Relaxed crystal structures

MnFeIrSi (P4/nmm), relaxed in r2SCAN:
{"group": "P4/nmm", "origin": 2, "cell": {"a": 4.078, "c": 5.855}, "sites": [["Fe", "2a", 0.75, 0.25, 0], ["Ir", "2b", 0.75, 0.25, 0.5], ["Mn", "2c", 0.25, 0.25, 0.2249], ["Si", "2c", 0.25, 0.25, 0.7682]]}
